Computed properties of Ba2Ca2SiGeSe8 (Pm)

Ba2Ca2SiGeSe8 was built from BaCaGeS4 (P21/m; itself a constructed crystal) by replacing 50% of the Ge by Si in an ordered pattern, then replacing S by Se.

Structure relaxed by HSE06 in our DFT code. Also run on that structure: G0W0@r2SCAN (VASP). Relaxed separately: r2SCAN (our DFT code).

Computing times, on virtual CPUs of a shared AMD EPYC server
Method | k-points | One run
HSE06 (our DFT code) | 3×3×2 | 93 s on 2 CPUs
r2SCAN (our DFT code) | 4×4×3 | 2.1 min on 1 CPU
r2SCAN+rVV10 (VASP) | 4×4×3 | not given
DD-RSH-CAM (VASP) | 2×2×2 | not given
G0W0@r2SCAN (VASP) | 2×2×2 | not given
evGW0@r2SCAN (VASP) | 2×2×1 | not given
One run is the wall time to compute the 14-atom cell from scratch, at fixed geometry with those k-points, plus any analysis of its bands, orbitals and charges, which differs between methods. One run of DD-RSH-CAM (VASP) leaves out the run for its permittivity. Semilocal runs correct the energies, forces and stresses of HSE06 (our DFT code) for a coarse k-mesh, and a single run's time leaves them out.

A machine-learned potential finds that this structure, once disturbed, distorts and gains at least 6 meV per atom. The G0W0@r2SCAN gap is rough, as its basis and k-mesh aren't fully converged. The HSE06 k-mesh is coarse, which can put its gap about 0.05 eV off.

The crystal is monoclinic (Pm). Its primitive cell in POSCAR format:
Ba2Ca2SiGeSe8
1.0
6.9242 0 0.0039
0 7.0472 0
-2.617 0 8.2646
Se Ca Si Ge Ba
8 2 1 1 2
Direct
0.9075 0.25 0.6407
0.0861 0.75 0.3651
0.9189 0.25 0.076
0.0769 0.75 0.9153
0.5021 0.0074 0.234
0.5055 0.0004 0.7683
0.5055 0.4996 0.7683
0.5021 0.4926 0.234
0.2661 0.25 0.9432
0.7355 0.75 0.0556
0.723 0.25 0.8175
0.2775 0.75 0.1824
0.2401 0.25 0.435
0.7531 0.75 0.5644

Property | HSE06 | G0W0@r2SCAN | r2SCAN
Band gap (eV) | 2.60 | 3.24 | 2.08
Formation energy (eV/atom) | −1.498 | n/a | −1.562
Volume per atom (Å³) | 28.81 | n/a | 28.74
Harmonic-mean electron mass (m_e) | n/a | n/a | 0.763
Harmonic-mean hole mass (m_e) | n/a | n/a | 0.62
Highest TO phonon at Γ (cm⁻¹) | 455 | n/a | 446

In HSE06 the gap is indirect. The self-consistent evGW0@r2SCAN in the program VASP gives a band gap of 3.36 eV.

At 0 K, HSE06 finds it unstable, with imaginary vibration at the zone centre (down to 52i cm⁻¹).